Relaxed structures from a DFT study of these cases:
- a Ga vacancy with added H near the interface of amorphous SiO2 on amorphous InGaZnO4 (model 2)
- a Ga vacancy near the interface of amorphous SiO2 on amorphous InGaZnO4 (model 2)

They can include metastable forms and reference structures, such as a clean host or a free molecule. Learned potentials proposed many of the starting structures, and made any amorphous part.

A periodic cell (Ga19HIn20O150Si35Zn20), relaxed in r2SCAN:
245
Lattice="11 0 0 0 11 0 0 0 26.7144" pbc="T T T"
O 4.736 3.2 0.001
In 8.396 5.859 0.144
In 10.966 9.047 0.07
O 3.462 9.116 0.08
O 6.974 1.504 0.209
Zn 9.009 1.185 0.265
Zn 10.7 3.545 0.642
O 7.207 4.016 0.599
O 6.648 6.961 0.738
O 6.767 9.532 0.924
Zn 5.871 0.225 1.01
O 9.722 10.56 1.014
Ga 2.508 10.548 1.099
Zn 2.655 7.61 1.231
O 9.684 7.81 1.287
O 3.927 6.276 1.698
O 4.198 0.053 1.802
O 9.522 2.435 1.827
Zn 2.324 2.562 1.755
O 1.425 9.192 1.817
O 0.994 4.085 2.05
O 9.054 5.35 2.14
O 1.597 0.86 2.178
In 8.453 9.255 2.279
Zn 10.665 6.597 2.4
Zn 10.542 0.742 2.474
In 7.863 3.459 2.619
In 5.695 6.666 2.604
O 1.456 6.859 2.946
O 3.509 3.344 2.986
In 2.794 5.262 3.177
O 6.574 2.019 3.398
O 7.441 7.655 3.463
Ga 4.538 10.273 3.469
O 8.912 10.845 3.558
O 6.722 5.088 3.684
Ga 1.611 8.605 3.651
O 3.514 8.763 3.714
In 0.008 3.622 3.82
O 6.338 10.215 3.791
Ga 8.461 6 3.885
Zn 4.785 2.408 4.056
Zn 1.9 0.841 4.284
O 0.145 1.652 4.281
O 9.098 4.083 4.447
O 4.398 6.257 4.43
O 3.838 0.627 4.518
Ga 7.344 0.692 4.461
O 10.04 6.757 4.456
O 0.9 10.028 4.633
O 1.489 4.675 5.086
Zn 6.86 8.677 5.124
Zn 10.058 0.103 5.173
Ga 5.689 5.152 5.365
Ga 3.681 7.702 5.469
O 4.522 3.659 5.611
O 1.765 7.788 5.558
O 8.613 1.37 5.691
O 5.007 8.992 5.962
Ga 2.719 3.668 6.112
O 8.303 9.556 6.079
In 0.2 6.341 6.174
O 6.612 6.745 6.157
O 6.149 0.991 6.291
O 2.344 1.846 6.298
In 4.328 0.006 6.511
In 8.984 3.296 6.473
O 6.947 4.226 6.491
Ga 1.077 9.486 6.479
O 10.974 10.982 6.946
O 9.467 5.362 7.133
O 3.944 6.676 7.06
Zn 7.847 0.414 7.311
O 2.683 9.884 7.286
Ga 0.846 1.522 7.39
Zn 6.093 2.699 7.407
O 10.866 3.074 7.437
Ga 7.659 5.81 7.386
O 10.848 8.317 7.449
Zn 5.509 7.761 7.526
Ga 9.028 8.817 7.557
O 2.828 4.109 7.896
O 7.936 2.312 8.168
O 1.087 6.117 8.205
Ga 2.984 5.93 8.419
O 8.137 7.441 8.432
O 4.428 0.627 8.587
Zn 3.364 2.385 8.617
O 8.401 10.146 8.744
Zn 0.151 4.463 8.832
O 1.719 1.445 9.038
O 5.404 8.841 9.035
O 7.106 5.247 9.121
In 3.479 9.736 9.224
O 5.224 3.011 9.271
Ga 0.669 7.816 9.251
O 2.579 7.771 9.639
Ga 8.602 2.732 9.817
O 4.167 5.785 9.863
Ga 8.707 6.135 9.865
Zn 9.932 10.57 9.924
O 9.965 1.507 9.968
O 0.622 9.609 9.982
Ga 5.609 4.672 10.064
O 9.439 4.397 10.172
O 10.313 7.097 10.24
In 7.127 8.907 10.178
Ga 0.658 2.079 10.385
In 5.259 1.235 10.501
O 1.015 3.862 10.593
H 2.783 3.592 11.04
O 7.412 2.091 11.111
O 3.571 10.798 11.095
Ga 3.596 7.058 11.214
O 7.878 7.131 11.207
O 6.186 10.521 11.307
O 3.538 3.056 11.409
O 8.841 9.735 11.424
O 5.268 7.772 11.839
In 1.58 10.19 11.777
O 0.813 1.116 11.902
O 6.018 4.693 11.855
Zn 10.891 4.73 11.926
O 2.727 5.857 12.312
In 9.668 7.946 12.272
In 7.78 0.357 12.363
O 2.755 8.514 12.378
In 4.583 9.608 12.646
O 3.207 3.062 12.819
Zn 7.05 3.325 12.76
In 6.671 6.42 12.799
O 10.807 6.34 12.886
O 6.17 1.714 13.328
Zn 1.493 7.136 13.276
O 0.26 9.177 13.284
In 1.364 2.059 13.629
O 10.617 3.318 13.602
O 8.246 4.447 13.749
O 2.029 0.004 13.931
O 8.209 7.43 13.859
In 3.419 4.978 14.011
O 8.475 10.973 14.168
O 5.442 10.439 14.261
O 5.254 6.176 14.401
Si 0.925 9.996 14.56
Si 5.578 0.984 14.666
Si 9.452 3.827 14.66
O 2.218 3.389 15.016
O 4.12 1.572 15.1
O 2.234 6.473 15.088
O 10.85 10.951 15.288
Si 8.167 7.757 15.451
O 4.039 8.281 15.545
Si 9.285 10.534 15.454
O 8.795 2.619 15.563
O 1.498 8.946 15.628
Si 5.272 7.247 15.658
O 6.609 8.121 15.726
O 9.213 8.942 15.73
O 10.135 4.787 15.821
Si 3.352 2.688 15.939
O 6.485 1.358 15.96
Si 2.549 7.785 15.992
O 4.363 3.962 16.174
O 8.484 6.587 16.511
Si 7.95 1.666 16.567
O 8.743 0.279 16.771
O 5.058 6.366 16.994
Si 9.576 5.57 17.131
O 2.648 2.074 17.216
Si 4.918 4.835 17.442
O 2.535 7.61 17.589
O 6.336 4.31 17.901
O 7.809 2.229 18.076
O 10.649 6.365 18.067
O 8.884 4.594 18.215
O 0.557 0.84 18.294
Si 1.846 1.819 18.572
O 3.843 4.672 18.624
Si 7.622 3.712 18.659
O 1.316 3.204 19.202
Si 2.631 7.924 19.166
O 9.855 9.786 19.262
Si 10.802 0.091 19.526
O 3.09 9.436 19.504
O 2.91 1.087 19.554
Si 10.905 6.618 19.666
O 1.192 7.579 19.803
O 3.704 6.965 19.883
Si 3.864 5.382 20.091
O 9.894 1.167 20.346
O 7.415 3.737 20.257
O 0.144 5.196 20.433
O 9.726 7.453 20.428
Si 2.613 10.718 20.373
O 1.013 10.626 20.517
Si 1.242 4.01 20.604
Si 9.305 9.006 20.615
O 5.287 5.193 20.77
O 2.671 4.707 20.935
O 7.716 9.058 20.988
Si 6.497 4.379 21.432
Si 9.393 0.614 21.794
O 0.975 2.909 21.766
O 9.86 10.012 21.827
O 3.274 10.847 21.824
O 7.772 0.555 21.895
Si 7.226 10.036 22.217
O 5.833 3.186 22.298
O 7.312 5.42 22.328
O 5.63 9.92 22.277
O 10.036 1.554 22.934
Si 4.382 10.67 22.972
Si 0.459 2.305 23.171
O 9.605 5.011 23.436
O 8.76 7.416 23.382
O 4.927 1.068 23.573
Si 8.236 5.883 23.566
Si 5.305 2.627 23.696
O 7.824 9.76 23.706
O 1.365 1.252 24.035
O 3.934 3.36 24.228
O 0.469 3.511 24.233
O 3.746 9.831 24.19
O 0.926 6.03 24.304
Si 8.833 8.684 24.39
Si 10.765 4.918 24.529
O 6.46 2.897 24.813
O 3.232 7.316 24.832
O 10.279 9.17 24.845
O 7.555 5.664 24.985
Si 3.95 8.694 25.317
Si 2.042 6.384 25.421
O 5.551 8.451 25.438
Si 1.167 1.302 25.661
Si 3.438 3.533 25.756
O 8.115 8.234 25.803
O 2.717 4.962 25.955
O 10.221 4.938 26.079
O 10.75 1.873 26.205
O 2.353 2.372 26.282
O 1.475 10.84 26.272
Si 6.353 2.966 26.432
O 1.288 7.18 26.608
Si 6.688 8.313 26.552

A periodic cell (Ga19HIn20O150Si35Zn20), relaxed in r2SCAN:
245
Lattice="11 0 0 0 11 0 0 0 26.7144" pbc="T T T"
O 6.976 1.442 0.137
In 8.377 5.775 0.104
In 10.972 9.029 0.084
O 3.49 9.062 0.131
Zn 9.011 1.152 0.239
O 7.225 3.948 0.542
Zn 10.704 3.51 0.641
O 6.689 6.911 0.75
O 6.78 9.486 0.933
Zn 5.889 0.186 0.994
O 9.726 10.542 1.016
Ga 2.519 10.528 1.1
Zn 2.638 7.571 1.241
O 9.709 7.808 1.314
O 3.926 6.259 1.705
O 4.21 0.042 1.777
O 9.5 2.404 1.787
Zn 2.334 2.561 1.76
O 1.435 9.173 1.818
O 0.983 4.073 2.053
O 9.036 5.326 2.111
O 1.602 0.855 2.152
In 8.468 9.226 2.301
Zn 10.667 6.553 2.386
Zn 10.529 0.733 2.459
In 7.859 3.431 2.599
In 5.693 6.664 2.602
O 3.538 3.362 2.954
O 1.451 6.841 2.965
In 2.804 5.258 3.215
O 6.549 1.99 3.332
O 7.428 7.644 3.485
Ga 4.516 10.283 3.453
O 8.877 10.828 3.566
O 6.7 5.069 3.666
Ga 1.593 8.595 3.653
In 0.02 3.624 3.842
O 3.494 8.784 3.768
O 6.296 10.182 3.823
Ga 8.44 5.973 3.858
Zn 4.785 2.423 4.052
O 0.115 1.64 4.236
Zn 1.867 0.83 4.266
Ga 7.298 0.685 4.447
O 9.09 4.061 4.422
O 4.392 6.289 4.425
O 10.02 6.733 4.429
O 3.805 0.654 4.457
O 0.84 10.017 4.596
O 1.499 4.644 5.114
Zn 10.03 0.152 5.172
Zn 6.792 8.672 5.156
Ga 5.659 5.173 5.356
Ga 3.667 7.732 5.493
O 4.496 3.673 5.636
O 1.736 7.795 5.582
O 8.564 1.359 5.676
In 0.16 6.32 6.138
O 4.965 9.009 6.107
O 6.089 1.079 6.17
Ga 2.712 3.625 6.203
O 6.574 6.76 6.157
O 8.17 9.616 6.154
O 2.337 1.809 6.261
O 6.953 4.236 6.431
Ga 0.998 9.487 6.439
In 4.253 0.144 6.482
In 8.961 3.249 6.461
O 10.931 10.987 6.938
O 3.927 6.613 7.024
O 9.447 5.3 7.108
O 2.591 10.014 7.195
Zn 7.705 0.403 7.3
Zn 5.994 2.76 7.307
Ga 7.652 5.796 7.337
Ga 0.911 1.459 7.431
O 10.842 2.968 7.422
O 10.75 8.336 7.415
Zn 5.47 7.71 7.587
Ga 8.932 8.848 7.597
O 2.676 4.171 7.957
O 0.951 6.097 8.147
O 7.894 2.269 8.163
Ga 2.858 6.021 8.373
O 8.112 7.401 8.39
O 4.779 0.28 8.544
Zn 0.127 4.377 8.745
O 8.215 10.099 8.834
O 1.763 1.38 9.083
O 5.164 3.099 9.062
O 7.056 5.264 9.08
In 3.44 9.756 9.057
Ga 0.559 7.798 9.159
O 2.482 7.799 9.34
Zn 3.001 2.989 9.421
O 5.163 8.357 9.369
Ga 8.586 2.674 9.803
Ga 8.662 6.117 9.808
O 4.042 5.754 9.875
Ga 5.56 4.673 9.983
O 0.411 9.534 10.012
Zn 9.735 10.516 10.024
O 9.913 1.432 10.132
O 9.374 4.364 10.148
O 10.294 7.013 10.225
In 5.349 1.297 10.28
In 6.975 8.902 10.359
Ga 0.659 1.888 10.468
O 0.943 3.709 10.483
Ga 3.967 7.379 10.787
O 3.455 10.339 11.025
O 7.327 2.125 11.081
O 3.689 2.273 11.095
O 7.881 7.082 11.189
O 6.072 10.614 11.333
O 8.704 9.69 11.559
Zn 10.769 4.688 11.711
In 1.56 9.939 11.691
O 5.851 4.753 11.814
H 3.558 2.808 11.903
O 0.944 0.992 12.044
O 5.418 7.909 11.985
O 2.753 7.922 12.12
In 9.682 7.896 12.225
In 7.641 0.376 12.454
O 2.627 5.096 12.452
Zn 6.958 3.388 12.618
O 10.75 6.219 12.82
In 6.77 6.394 12.814
In 4.462 9.653 12.772
O 2.658 3.692 13.131
Zn 1.512 6.79 13.064
O 0.372 8.988 13.265
O 6.306 1.847 13.529
O 10.365 3.493 13.528
O 8.077 4.733 13.539
In 0.956 2.179 13.678
O 2.566 10.298 13.724
O 9.093 0.705 13.795
O 8.239 7.578 13.866
O 5.725 10.472 14.194
In 3.671 5.128 14.271
Si 1.221 9.776 14.44
Si 9.228 4.12 14.53
O 5.414 6.252 14.472
Si 5.741 0.98 14.776
O 0.302 0.046 14.924
O 2.288 6.462 15.08
Si 9.654 10.989 15.097
O 4.262 1.519 15.202
O 9.082 9.508 15.339
O 1.823 2.625 15.41
O 8.394 3.03 15.408
Si 8.263 8.13 15.381
O 9.905 5.035 15.718
O 4.108 8.232 15.67
O 1.497 8.871 15.741
Si 5.405 7.269 15.775
O 6.7 8.189 15.859
Si 3.254 2.436 16.04
O 6.712 1.139 16.077
O 4.024 3.977 16.117
Si 2.591 7.731 16.052
O 9.335 0.815 16.444
Si 8.111 1.864 16.478
O 8.957 7.254 16.532
O 5.205 6.218 17
Si 9.465 5.829 17.068
Si 4.755 4.729 17.429
O 3.071 1.958 17.547
O 2.586 7.476 17.634
O 5.999 3.85 17.876
O 8.294 5.066 17.892
O 8.1 2.425 17.994
O 10.623 6.128 18.162
O 0.727 0.771 18.362
Si 7.491 3.817 18.523
O 3.685 4.788 18.611
Si 1.997 1.758 18.728
O 1.393 3.166 19.239
Si 2.612 7.885 19.199
O 9.877 9.752 19.245
Si 10.861 0.034 19.537
O 3.041 9.418 19.458
Si 10.893 6.526 19.719
O 1.162 7.52 19.786
O 2.924 1.058 19.857
O 3.677 6.992 20.003
O 7.444 3.849 20.136
Si 3.837 5.401 20.118
O 9.942 1.12 20.333
O 9.716 7.404 20.427
O 0.167 5.132 20.522
Si 2.593 10.604 20.48
Si 9.311 8.968 20.6
O 0.995 10.504 20.58
Si 1.285 3.958 20.651
O 5.307 5.189 20.673
O 2.701 4.677 20.998
O 7.72 9.025 20.967
Si 6.531 4.416 21.361
Si 9.41 0.576 21.776
O 1.016 2.833 21.779
O 9.852 9.967 21.819
O 7.787 0.521 21.865
O 3.224 10.547 21.936
O 5.883 3.222 22.236
Si 7.252 10.001 22.212
O 7.34 5.458 22.259
O 5.66 9.869 22.3
O 10.043 1.513 22.923
Si 4.414 10.611 23.006
Si 0.467 2.255 23.179
O 4.908 1.091 23.409
O 9.607 4.984 23.415
O 8.797 7.402 23.376
Si 8.249 5.875 23.532
Si 5.319 2.631 23.616
O 7.853 9.739 23.703
O 1.374 1.208 24.036
O 3.954 3.356 24.176
O 0.468 3.48 24.216
O 0.927 6.003 24.293
O 3.865 9.89 24.332
Si 8.86 8.664 24.395
Si 10.766 4.888 24.512
O 6.47 2.845 24.748
O 3.209 7.34 24.812
O 7.539 5.64 24.934
O 10.3 9.159 24.853
Si 2.045 6.371 25.405
Si 3.982 8.663 25.368
O 5.569 8.348 25.466
Si 1.19 1.271 25.663
Si 3.455 3.514 25.71
O 8.14 8.197 25.801
O 2.749 4.952 25.912
O 10.217 4.898 26.06
O 10.77 1.84 26.198
O 2.369 2.361 26.25
O 1.505 10.808 26.266
Si 6.364 2.908 26.371
O 1.286 7.142 26.605
Si 6.721 8.263 26.566
O 4.755 3.166 26.659

A periodic cell (Ga19HIn20O150Si35Zn20), relaxed in r2SCAN:
245
Lattice="11 0 0 0 11 0 0 0 26.7144" pbc="T T T"
O 6.979 1.438 0.145
In 8.373 5.76 0.078
In 10.993 9.044 0.095
Zn 9.018 1.168 0.234
O 3.513 9.074 0.152
O 7.241 3.938 0.533
Zn 10.717 3.525 0.64
O 6.699 6.904 0.742
O 6.807 9.484 0.923
Zn 5.894 0.169 0.99
O 9.735 10.566 1.033
Ga 2.542 10.537 1.121
Zn 2.657 7.581 1.254
O 9.739 7.842 1.337
Zn 2.351 2.572 1.743
O 3.943 6.254 1.701
O 4.229 0.054 1.806
O 9.519 2.408 1.784
O 1.441 9.193 1.832
O 1.001 4.078 2.051
O 9.059 5.336 2.091
O 1.627 0.868 2.184
In 8.48 9.239 2.304
Zn 10.694 6.553 2.365
Zn 10.559 0.756 2.462
In 7.883 3.435 2.591
In 5.711 6.663 2.591
O 3.545 3.35 2.966
O 1.476 6.848 2.953
In 2.826 5.258 3.214
O 6.585 2.005 3.368
O 7.456 7.644 3.464
Ga 4.553 10.271 3.475
O 6.731 5.068 3.638
O 8.939 10.845 3.579
Ga 1.601 8.602 3.66
O 3.509 8.778 3.736
Ga 8.472 5.977 3.842
O 6.357 10.192 3.768
In 0.056 3.636 3.851
Zn 4.802 2.411 4.047
O 0.134 1.646 4.25
Zn 1.904 0.859 4.301
O 9.115 4.05 4.408
O 4.423 6.276 4.422
O 10.055 6.721 4.422
O 3.847 0.634 4.497
Ga 7.321 0.684 4.463
O 0.864 10.033 4.63
O 1.543 4.65 5.105
Zn 6.853 8.677 5.124
Zn 10.076 0.112 5.186
Ga 5.709 5.15 5.325
Ga 3.697 7.737 5.468
O 4.538 3.662 5.632
O 1.762 7.806 5.555
O 8.617 1.317 5.696
O 5.016 9.023 6.003
In 0.205 6.334 6.138
O 6.639 6.734 6.101
O 8.261 9.59 6.106
O 6.15 1.04 6.183
Ga 2.752 3.631 6.206
O 2.363 1.811 6.261
O 7.002 4.219 6.4
In 4.281 0.115 6.527
In 9.004 3.243 6.451
Ga 1.064 9.492 6.48
O 10.993 0.014 6.937
O 3.941 6.687 7.028
O 9.506 5.288 7.083
Zn 7.741 0.399 7.338
Zn 6.031 2.758 7.303
Ga 7.712 5.786 7.31
O 2.659 9.933 7.274
O 10.882 3.005 7.401
O 10.814 8.362 7.44
Ga 0.945 1.501 7.458
Zn 5.577 7.705 7.489
Ga 8.988 8.84 7.583
O 2.714 4.208 7.938
O 7.917 2.288 8.144
O 0.991 6.139 8.145
O 8.194 7.373 8.347
Ga 2.904 6.057 8.385
O 4.781 0.269 8.558
Zn 0.099 4.439 8.731
O 8.276 10.107 8.794
O 5.189 3.083 9.032
O 7.098 5.247 9.036
O 1.757 1.476 9.115
In 3.602 9.586 9.121
Ga 0.588 7.812 9.213
O 5.37 8.435 9.178
Zn 2.993 3.091 9.464
O 2.504 7.728 9.514
Ga 8.555 2.703 9.816
O 4.096 5.736 9.835
Ga 8.659 6.124 9.816
Ga 5.6 4.66 9.941
Zn 9.744 10.564 10.03
O 9.914 1.48 10.066
O 0.398 9.544 10.061
O 9.381 4.378 10.159
O 10.296 7.012 10.238
In 5.286 1.295 10.304
In 6.993 8.918 10.328
Ga 0.62 2.013 10.463
O 0.967 3.823 10.469
O 3.459 10.479 10.995
O 7.3 2.115 11.072
O 3.741 2.422 11.101
Ga 3.726 7.04 11.148
O 7.858 7.106 11.174
O 6.047 10.587 11.329
O 8.691 9.724 11.541
In 1.531 10.166 11.685
O 5.885 4.758 11.758
Zn 10.822 4.758 11.753
O 0.854 1.123 12.043
H 3.49 2.775 12.01
O 5.293 7.84 11.951
In 9.649 7.934 12.21
O 2.724 8.329 12.194
O 2.759 5.905 12.324
In 7.567 0.38 12.481
Zn 6.93 3.395 12.631
O 10.805 6.318 12.821
In 6.721 6.396 12.801
In 4.438 9.674 12.755
Zn 1.465 7.147 13.146
O 2.833 3.361 13.297
O 0.396 8.998 13.306
O 6.217 1.874 13.508
O 10.422 3.554 13.523
O 8.092 4.736 13.504
In 1.075 2.263 13.723
O 2.494 10.511 13.721
O 9.016 0.733 13.797
O 8.22 7.568 13.825
In 3.489 5.082 14.112
O 5.686 10.506 14.175
O 5.317 6.186 14.416
Si 9.242 4.134 14.509
Si 1.211 9.882 14.464
Si 5.667 1.019 14.774
O 0.216 0.076 14.931
Si 9.58 0.007 15.092
O 2.211 6.522 15.052
O 4.198 1.51 15.253
Si 8.22 8.125 15.343
O 9.002 9.521 15.287
O 8.413 3.032 15.376
O 1.696 2.553 15.604
O 4.088 8.236 15.595
O 9.881 5.064 15.705
Si 5.347 7.219 15.697
O 1.538 8.968 15.744
O 6.651 8.135 15.776
Si 2.578 7.768 16.027
O 6.665 1.193 16.051
Si 3.204 2.461 16.082
O 3.932 4.006 16.112
O 9.257 0.798 16.458
Si 8.073 1.891 16.459
O 8.936 7.286 16.508
O 5.151 6.232 16.967
Si 9.431 5.858 17.051
Si 4.69 4.746 17.396
O 3.12 1.989 17.613
O 2.59 7.517 17.611
O 5.95 3.879 17.841
O 8.245 5.107 17.863
O 8.063 2.468 17.968
O 10.582 6.149 18.155
O 0.74 0.795 18.387
Si 7.439 3.856 18.487
O 3.666 4.824 18.621
Si 2.012 1.786 18.756
Si 2.601 7.918 19.176
O 1.39 3.19 19.258
O 9.873 9.783 19.258
O 3.02 9.454 19.445
Si 10.864 0.061 19.552
Si 10.879 6.551 19.704
O 1.146 7.545 19.75
O 2.91 1.086 19.915
O 3.661 7.035 19.998
O 7.402 3.883 20.103
Si 3.824 5.443 20.118
O 9.942 1.142 20.355
O 9.711 7.43 20.431
O 0.158 5.164 20.518
Si 2.582 10.616 20.496
Si 9.31 8.992 20.607
O 0.984 10.518 20.605
Si 1.281 3.995 20.657
O 5.287 5.241 20.699
O 2.691 4.723 21.01
O 7.72 9.049 20.98
Si 6.521 4.452 21.345
Si 9.417 0.594 21.797
O 1.013 2.876 21.796
O 9.849 9.982 21.838
O 7.794 0.541 21.905
O 3.219 10.513 21.95
O 5.889 3.259 22.239
O 7.368 5.477 22.233
Si 7.26 10.016 22.232
O 5.668 9.885 22.327
O 10.059 1.525 22.946
Si 4.411 10.624 23.011
Si 0.48 2.275 23.189
O 4.884 1.119 23.381
O 9.625 4.981 23.414
O 8.835 7.403 23.383
Si 8.268 5.878 23.514
Si 5.317 2.65 23.604
O 7.857 9.732 23.723
O 1.393 1.224 24.044
O 3.961 3.381 24.181
O 0.49 3.491 24.242
O 0.936 6.022 24.302
Si 8.879 8.664 24.4
O 3.883 9.925 24.361
Si 10.782 4.9 24.514
O 6.468 2.831 24.746
O 3.216 7.366 24.823
O 7.541 5.633 24.908
O 10.309 9.182 24.871
Si 2.056 6.391 25.411
Si 3.997 8.683 25.38
O 5.582 8.356 25.468
Si 1.206 1.284 25.669
Si 3.466 3.535 25.714
O 8.163 8.173 25.804
O 2.76 4.973 25.921
O 10.227 4.913 26.062
O 10.784 1.846 26.207
O 2.38 2.38 26.263
O 1.526 10.828 26.288
Si 6.368 2.902 26.367
O 1.3 7.16 26.616
Si 6.74 8.258 26.56
O 4.764 3.179 26.665

A periodic cell (Ga19HIn20O150Si35Zn20, charge -1, net moment 1 μB), relaxed in r2SCAN:
245
Lattice="11 0 0 0 11 0 0 0 26.7144" pbc="T T T"
In 8.384 5.818 0.137
In 10.968 9.036 0.094
O 3.482 9.077 0.124
O 6.981 1.481 0.159
Zn 9.02 1.171 0.259
O 7.226 3.986 0.589
Zn 10.71 3.532 0.676
O 6.666 6.937 0.751
O 6.78 9.518 0.927
Zn 5.896 0.224 1.026
O 9.723 10.55 1.028
Ga 2.521 10.53 1.108
Zn 2.654 7.577 1.256
O 9.693 7.811 1.316
O 3.918 6.235 1.706
O 4.212 0.045 1.793
O 9.513 2.407 1.815
Zn 2.354 2.544 1.785
O 1.434 9.173 1.827
O 1 4.053 2.095
O 9.051 5.332 2.14
O 1.603 0.848 2.171
In 8.454 9.246 2.308
Zn 10.66 6.575 2.411
Zn 10.533 0.729 2.491
In 7.875 3.43 2.631
In 5.689 6.633 2.605
O 3.568 3.341 2.972
O 1.452 6.831 2.975
In 2.8 5.231 3.219
O 6.574 1.986 3.374
O 7.433 7.63 3.46
Ga 4.541 10.256 3.462
O 8.917 10.826 3.597
O 6.716 5.048 3.678
Ga 1.627 8.586 3.664
O 3.533 8.736 3.704
O 6.34 10.192 3.773
In 0.034 3.604 3.89
Ga 8.442 5.965 3.89
Zn 4.794 2.388 4.091
Zn 1.892 0.81 4.283
O 0.14 1.619 4.274
O 4.415 6.237 4.42
O 3.824 0.612 4.483
Ga 7.323 0.68 4.492
O 9.102 4.043 4.461
O 10.019 6.737 4.45
O 0.9 10.002 4.635
O 1.528 4.621 5.14
Zn 6.826 8.668 5.103
Zn 10.067 0.12 5.223
Ga 5.684 5.126 5.375
Ga 3.703 7.678 5.478
O 1.795 7.775 5.573
O 8.596 1.32 5.745
O 4.514 3.644 5.668
O 4.995 8.974 6.002
In 0.178 6.319 6.135
O 6.673 6.703 6.095
O 8.197 9.569 6.126
O 6.108 1.04 6.176
O 2.399 1.802 6.304
Ga 2.746 3.629 6.26
In 4.26 0.099 6.523
In 8.978 3.209 6.528
O 6.956 4.178 6.477
Ga 1.09 9.46 6.486
O 4.014 6.555 7.012
O 0.009 10.955 6.969
O 9.474 5.245 7.127
Zn 7.688 0.356 7.348
Ga 7.692 5.758 7.347
O 2.663 9.956 7.296
Zn 6.004 2.7 7.385
O 10.887 2.912 7.429
O 10.784 8.303 7.381
Ga 0.986 1.418 7.465
Zn 5.59 7.684 7.468
Ga 8.973 8.801 7.562
O 2.693 4.195 8.023
O 1.012 6.091 8.071
O 7.871 2.228 8.247
Ga 2.947 6.109 8.432
O 8.199 7.345 8.405
O 4.861 0.205 8.532
Zn 0.458 4.318 8.618
O 8.296 10.063 8.789
O 1.792 1.463 9.141
O 7.078 5.213 9.073
Ga 0.576 7.759 9.143
In 3.654 9.529 9.149
O 5.134 3.026 9.159
O 5.398 8.345 9.178
O 2.448 7.777 9.278
Zn 3.046 3.019 9.533
Ga 8.72 5.982 9.835
Ga 8.508 2.572 9.923
Ga 5.581 4.656 9.977
O 4.067 5.745 9.971
O 0.396 9.471 10.017
Zn 9.759 10.465 10.027
O 9.889 1.381 10.184
O 10.374 6.853 10.21
In 7.092 8.733 10.255
In 5.198 1.132 10.355
O 9.21 4.231 10.418
Ga 0.598 1.945 10.463
O 0.96 3.752 10.455
O 3.527 10.655 10.947
O 7.27 1.92 11.24
O 7.962 6.979 11.194
O 6.104 10.389 11.221
O 3.813 2.502 11.376
Ga 3.808 6.84 11.53
O 8.756 9.549 11.523
In 1.617 10.005 11.611
Zn 10.734 4.629 11.716
H 3.158 1.938 11.821
O 5.914 4.621 11.817
O 1.049 1.074 11.998
O 5.422 7.726 12.104
O 2.848 8.3 12.066
In 9.864 7.792 12.205
In 7.608 0.075 12.455
Zn 7.184 3.27 12.637
O 3.067 5.546 12.628
In 4.456 9.613 12.678
O 10.931 6.124 12.83
In 6.892 6.323 12.847
O 0.307 9.092 13.146
In 4.337 4.136 13.362
O 8.235 4.654 13.474
O 10.508 3.45 13.611
Zn 1.553 6.077 13.742
O 2.474 10.45 13.693
O 8.966 0.713 13.797
In 0.864 1.892 13.849
O 5.755 2.596 13.837
O 8.428 7.446 13.834
O 5.783 10.936 13.808
O 2.783 2.889 14.107
O 5.501 5.847 14.344
Si 1.183 9.747 14.357
Si 9.344 4.119 14.554
Si 5.564 1.254 14.775
O 0.18 10.976 14.908
Si 9.523 10.941 15.09
O 3.993 7.947 15.278
Si 8.166 8.046 15.305
O 8.875 9.493 15.288
O 8.512 3.047 15.442
O 4.119 1.268 15.466
O 2.009 6.233 15.541
Si 5.295 6.99 15.485
O 6.545 8.037 15.48
O 1.491 8.821 15.617
O 9.911 5.137 15.707
Si 3.103 2.523 15.843
O 1.416 2.558 15.756
O 6.702 1.243 15.939
O 4.021 3.914 16.047
Si 2.541 7.64 16.026
O 9.249 0.759 16.448
Si 8.089 1.885 16.465
O 8.759 7.258 16.574
O 5.162 6.179 16.877
Si 9.42 5.876 17.078
Si 4.685 4.691 17.312
O 2.926 2.111 17.451
O 2.791 7.81 17.61
O 5.965 3.892 17.868
O 8.329 5.018 17.908
O 8.029 2.404 17.991
O 10.571 6.255 18.152
O 0.672 0.85 18.357
Si 7.44 3.815 18.512
O 3.669 4.838 18.555
Si 1.945 1.866 18.664
Si 2.694 8.008 19.193
O 1.3 3.231 19.252
O 9.879 9.84 19.277
Si 10.855 0.129 19.559
O 3.116 9.51 19.609
Si 10.928 6.635 19.692
O 1.207 7.614 19.684
O 2.905 1.174 19.785
O 3.702 7.037 19.984
O 7.415 3.84 20.134
Si 3.843 5.438 20.051
O 9.923 1.198 20.369
O 0.192 5.252 20.516
O 9.776 7.502 20.461
Si 2.609 10.758 20.498
Si 1.275 4.043 20.644
Si 9.331 9.048 20.625
O 1.008 10.627 20.6
O 5.293 5.202 20.667
O 2.712 4.726 20.958
O 7.736 9.089 20.986
Si 6.508 4.421 21.354
Si 9.408 0.645 21.81
O 1.001 2.946 21.812
O 7.786 0.577 21.917
O 9.862 10.041 21.855
O 3.241 10.815 21.963
Si 7.246 10.052 22.229
O 5.869 3.23 22.253
O 7.328 5.444 22.278
O 5.648 9.933 22.296
O 10.045 1.581 22.956
Si 4.423 10.686 23.03
Si 0.474 2.321 23.197
O 9.6 4.997 23.448
O 8.773 7.412 23.382
Si 8.233 5.881 23.547
O 4.99 1.104 23.553
Si 5.346 2.669 23.657
O 7.838 9.755 23.718
O 1.377 1.256 24.047
O 3.964 3.378 24.201
O 0.477 3.515 24.271
O 0.911 6.038 24.315
O 3.832 9.887 24.296
Si 8.846 8.674 24.4
Si 10.759 4.918 24.546
O 6.496 2.931 24.782
O 3.211 7.347 24.819
O 10.291 9.158 24.862
O 7.542 5.663 24.963
Si 2.043 6.389 25.417
Si 3.972 8.684 25.357
O 5.563 8.386 25.46
Si 1.192 1.297 25.675
Si 3.459 3.535 25.732
O 8.13 8.213 25.81
O 2.74 4.968 25.925
O 10.217 4.927 26.098
O 10.776 1.863 26.225
O 2.379 2.376 26.274
O 1.505 10.83 26.273
Si 6.373 2.954 26.403
O 1.293 7.163 26.621
Si 6.708 8.29 26.568
O 4.76 3.196 26.684
